Relaxed crystal structures

ScCr2Co (F-43m), relaxed in r2SCAN:
{"group": "F-43m", "cell": {"a": 6.197}, "sites": [["Sc", "4a", 0, 0, 0], ["Cr", "4b", 0.5, 0.5, 0.5], ["Cr", "4c", 0.25, 0.25, 0.25], ["Co", "4d", 0.75, 0.75, 0.75]]}

ScCr2Co (P4mm), relaxed in r2SCAN:
{"group": "P4mm", "cell": {"a": 3.042, "c": 24.952}, "sites": [["Sc", "1a", 0, 0, 0], ["Co", "1b", 0.5, 0.5, 0.0602], ["Sc", "1a", 0, 0, 0.1276], ["Co", "1b", 0.5, 0.5, 0.191], ["Sc", "1a", 0, 0, 0.2556], ["Co", "1b", 0.5, 0.5, 0.3197], ["Sc", "1a", 0, 0, 0.3834], ["Co", "1b", 0.5, 0.5, 0.4505], ["Cr", "1a", 0, 0, 0.5025], ["Cr", "1b", 0.5, 0.5, 0.5618], ["Cr", "1a", 0, 0, 0.6206], ["Cr", "1b", 0.5, 0.5, 0.6797], ["Cr", "1a", 0, 0, 0.7391], ["Cr", "1b", 0.5, 0.5, 0.7979], ["Cr", "1a", 0, 0, 0.8591], ["Cr", "1b", 0.5, 0.5, 0.9147]]}

ScCr2Co (Pmma), relaxed in r2SCAN:
{"group": "Pmma", "cell": {"a": 4.295, "b": 3.066, "c": 17.527}, "sites": [["Sc", "2e", 0.25, 0, 0.0645], ["Co", "2f", 0.25, 0.5, 0.936], ["Sc", "2e", 0.25, 0, 0.811], ["Co", "2f", 0.25, 0.5, 0.2], ["Cr", "2e", 0.25, 0, 0.3182], ["Cr", "2f", 0.25, 0.5, 0.6737], ["Cr", "2e", 0.25, 0, 0.559], ["Cr", "2f", 0.25, 0.5, 0.4406]]}

ScCr2Co (Cm), relaxed in r2SCAN:
{"group": "Cm", "cell": {"a": 8.139, "b": 5.325, "c": 8.866, "beta": 108.64}, "sites": [["Sc", "2a", 0, 0, 0], ["Sc", "2a", 0.1461, 0, 0.4324], ["Sc", "2a", 0.3055, 0, 0.8635], ["Cr", "2a", 0.555, 0, 0.1808], ["Cr", "2a", 0.7321, 0, 0.6822], ["Cr", "4b", 0.3124, 0.2515, 0.1924], ["Cr", "4b", 0.4789, 0.2504, 0.6722], ["Co", "2a", 0.482, 0, 0.4345], ["Co", "2a", 0.6507, 0, 0.9282], ["Co", "2a", 0.8095, 0, 0.4325]]}

ScCr2Co (P4/nmm), relaxed in r2SCAN:
{"group": "P4/nmm", "origin": 2, "cell": {"a": 3.028, "c": 25.39}, "sites": [["Sc", "2c", 0.25, 0.25, 0.0552], ["Co", "2c", 0.25, 0.25, 0.8858], ["Sc", "2c", 0.25, 0.25, 0.18], ["Co", "2c", 0.25, 0.25, 0.7557], ["Cr", "2c", 0.25, 0.25, 0.2972], ["Cr", "2c", 0.25, 0.25, 0.6452], ["Cr", "2c", 0.25, 0.25, 0.4129], ["Cr", "2c", 0.25, 0.25, 0.5291]]}

ScCr2Co (Pmma), relaxed in r2SCAN:
{"group": "Pmma", "cell": {"a": 4.311, "b": 3.051, "c": 86.948}, "sites": [["Sc", "2e", 0.25, 0, 0.013], ["Co", "2f", 0.25, 0.5, 0.987], ["Sc", "2e", 0.25, 0, 0.961], ["Co", "2f", 0.25, 0.5, 0.039], ["Sc", "2e", 0.25, 0, 0.0649], ["Co", "2f", 0.25, 0.5, 0.9351], ["Sc", "2e", 0.25, 0, 0.9091], ["Co", "2f", 0.25, 0.5, 0.0909], ["Sc", "2e", 0.25, 0, 0.1169], ["Co", "2f", 0.25, 0.5, 0.8831], ["Sc", "2e", 0.25, 0, 0.8571], ["Co", "2f", 0.25, 0.5, 0.1429], ["Sc", "2e", 0.25, 0, 0.1688], ["Co", "2f", 0.25, 0.5, 0.8311], ["Sc", "2e", 0.25, 0, 0.8053], ["Co", "2f", 0.25, 0.5, 0.1949], ["Sc", "2e", 0.25, 0, 0.2207], ["Co", "2f", 0.25, 0.5, 0.7792], ["Sc", "2e", 0.25, 0, 0.7541], ["Co", "2f", 0.25, 0.5, 0.2482], ["Cr", "2e", 0.25, 0, 0.272], ["Cr", "2f", 0.25, 0.5, 0.7264], ["Cr", "2e", 0.25, 0, 0.7033], ["Cr", "2f", 0.25, 0.5, 0.2967], ["Cr", "2e", 0.25, 0, 0.3206], ["Cr", "2f", 0.25, 0.5, 0.6794], ["Cr", "2e", 0.25, 0, 0.6555], ["Cr", "2f", 0.25, 0.5, 0.3445], ["Cr", "2e", 0.25, 0, 0.3684], ["Cr", "2f", 0.25, 0.5, 0.6316], ["Cr", "2e", 0.25, 0, 0.6077], ["Cr", "2f", 0.25, 0.5, 0.3923], ["Cr", "2e", 0.25, 0, 0.4163], ["Cr", "2f", 0.25, 0.5, 0.5837], ["Cr", "2e", 0.25, 0, 0.5598], ["Cr", "2f", 0.25, 0.5, 0.4402], ["Cr", "2e", 0.25, 0, 0.4641], ["Cr", "2f", 0.25, 0.5, 0.5359], ["Cr", "2e", 0.25, 0, 0.512], ["Cr", "2f", 0.25, 0.5, 0.488]]}

ScCr2Co (P4mm), relaxed in r2SCAN:
{"group": "P4mm", "cell": {"a": 3.044, "c": 49.563}, "sites": [["Sc", "1a", 0, 0, 0], ["Co", "1b", 0.5, 0.5, 0.0304], ["Sc", "1a", 0, 0, 0.0643], ["Co", "1b", 0.5, 0.5, 0.0962], ["Sc", "1a", 0, 0, 0.1287], ["Co", "1b", 0.5, 0.5, 0.1609], ["Sc", "1a", 0, 0, 0.1931], ["Co", "1b", 0.5, 0.5, 0.2252], ["Sc", "1a", 0, 0, 0.2574], ["Co", "1b", 0.5, 0.5, 0.2895], ["Sc", "1a", 0, 0, 0.3217], ["Co", "1b", 0.5, 0.5, 0.3539], ["Sc", "1a", 0, 0, 0.3861], ["Co", "1b", 0.5, 0.5, 0.4185], ["Sc", "1a", 0, 0, 0.4505], ["Co", "1b", 0.5, 0.5, 0.4846], ["Cr", "1a", 0, 0, 0.5106], ["Cr", "1b", 0.5, 0.5, 0.5405], ["Cr", "1a", 0, 0, 0.57], ["Cr", "1b", 0.5, 0.5, 0.5998], ["Cr", "1a", 0, 0, 0.6296], ["Cr", "1b", 0.5, 0.5, 0.6594], ["Cr", "1a", 0, 0, 0.6893], ["Cr", "1b", 0.5, 0.5, 0.7191], ["Cr", "1a", 0, 0, 0.7489], ["Cr", "1b", 0.5, 0.5, 0.7788], ["Cr", "1a", 0, 0, 0.8086], ["Cr", "1b", 0.5, 0.5, 0.8385], ["Cr", "1a", 0, 0, 0.8684], ["Cr", "1b", 0.5, 0.5, 0.898], ["Cr", "1a", 0, 0, 0.9288], ["Cr", "1b", 0.5, 0.5, 0.9569]]}

ScCr2Co (R3m), relaxed in r2SCAN:
{"group": "R3m", "cell": {"a": 4.314, "c": 43.099}, "sites": [["Sc", "3a", 0, 0, 0], ["Co", "3a", 0, 0, 0.6852], ["Sc", "3a", 0, 0, 0.3774], ["Co", "3a", 0, 0, 0.0628], ["Sc", "3a", 0, 0, 0.752], ["Co", "3a", 0, 0, 0.441], ["Sc", "3a", 0, 0, 0.127], ["Co", "3a", 0, 0, 0.8172], ["Cr", "3a", 0, 0, 0.5015], ["Cr", "3a", 0, 0, 0.1906], ["Cr", "3a", 0, 0, 0.8753], ["Cr", "3a", 0, 0, 0.5618], ["Cr", "3a", 0, 0, 0.2484], ["Cr", "3a", 0, 0, 0.9336], ["Cr", "3a", 0, 0, 0.6224], ["Cr", "3a", 0, 0, 0.3059]]}

ScCr2Co (R-3m), no spin, relaxed in r2SCAN:
{"group": "R-3m", "cell": {"a": 4.755, "c": 24.929}, "sites": [["Sc", "3a", 0, 0, 0], ["Sc", "6c", 0, 0, 0.1461], ["Cr", "18h", 0.1643, 0.8357, 0.2517], ["Co", "3b", 0, 0, 0.5], ["Co", "6c", 0, 0, 0.3344]]}

ScCr2Co (Pmma), no spin, relaxed in r2SCAN:
{"group": "Pmma", "cell": {"a": 4.184, "b": 2.941, "c": 84.139}, "sites": [["Sc", "2e", 0.25, 0, 0.0135], ["Co", "2f", 0.25, 0.5, 0.9865], ["Sc", "2e", 0.25, 0, 0.9595], ["Co", "2f", 0.25, 0.5, 0.0405], ["Sc", "2e", 0.25, 0, 0.0675], ["Co", "2f", 0.25, 0.5, 0.9325], ["Sc", "2e", 0.25, 0, 0.9055], ["Co", "2f", 0.25, 0.5, 0.0945], ["Sc", "2e", 0.25, 0, 0.1215], ["Co", "2f", 0.25, 0.5, 0.8786], ["Sc", "2e", 0.25, 0, 0.8516], ["Co", "2f", 0.25, 0.5, 0.1485], ["Sc", "2e", 0.25, 0, 0.1754], ["Co", "2f", 0.25, 0.5, 0.8246], ["Sc", "2e", 0.25, 0, 0.7976], ["Co", "2f", 0.25, 0.5, 0.2026], ["Sc", "2e", 0.25, 0, 0.2295], ["Co", "2f", 0.25, 0.5, 0.7706], ["Sc", "2e", 0.25, 0, 0.744], ["Co", "2f", 0.25, 0.5, 0.2584], ["Cr", "2e", 0.25, 0, 0.2822], ["Cr", "2f", 0.25, 0.5, 0.7168], ["Cr", "2e", 0.25, 0, 0.6951], ["Cr", "2f", 0.25, 0.5, 0.3053], ["Cr", "2e", 0.25, 0, 0.3281], ["Cr", "2f", 0.25, 0.5, 0.6717], ["Cr", "2e", 0.25, 0, 0.649], ["Cr", "2f", 0.25, 0.5, 0.3512], ["Cr", "2e", 0.25, 0, 0.3739], ["Cr", "2f", 0.25, 0.5, 0.626], ["Cr", "2e", 0.25, 0, 0.6032], ["Cr", "2f", 0.25, 0.5, 0.397], ["Cr", "2e", 0.25, 0, 0.4198], ["Cr", "2f", 0.25, 0.5, 0.5802], ["Cr", "2e", 0.25, 0, 0.5573], ["Cr", "2f", 0.25, 0.5, 0.4427], ["Cr", "2e", 0.25, 0, 0.4656], ["Cr", "2f", 0.25, 0.5, 0.5344], ["Cr", "2e", 0.25, 0, 0.5115], ["Cr", "2f", 0.25, 0.5, 0.4885]]}

ScCr2Co (Imma), relaxed in r2SCAN:
{"group": "Imma", "cell": {"a": 3.055, "b": 4.306, "c": 69.785}, "sites": [["Sc", "4e", 0, 0.25, 0.0162], ["Sc", "4e", 0, 0.25, 0.0809], ["Sc", "4e", 0, 0.25, 0.8877], ["Sc", "4e", 0, 0.25, 0.9515], ["Cr", "4e", 0, 0.25, 0.1448], ["Cr", "4e", 0, 0.25, 0.2053], ["Cr", "4e", 0, 0.25, 0.2649], ["Cr", "4e", 0, 0.25, 0.3245], ["Cr", "4e", 0, 0.25, 0.6468], ["Cr", "4e", 0, 0.25, 0.7053], ["Cr", "4e", 0, 0.25, 0.7649], ["Cr", "4e", 0, 0.25, 0.8244], ["Co", "4e", 0, 0.25, 0.3849], ["Co", "4e", 0, 0.25, 0.4513], ["Co", "4e", 0, 0.25, 0.5162], ["Co", "4e", 0, 0.25, 0.581]]}
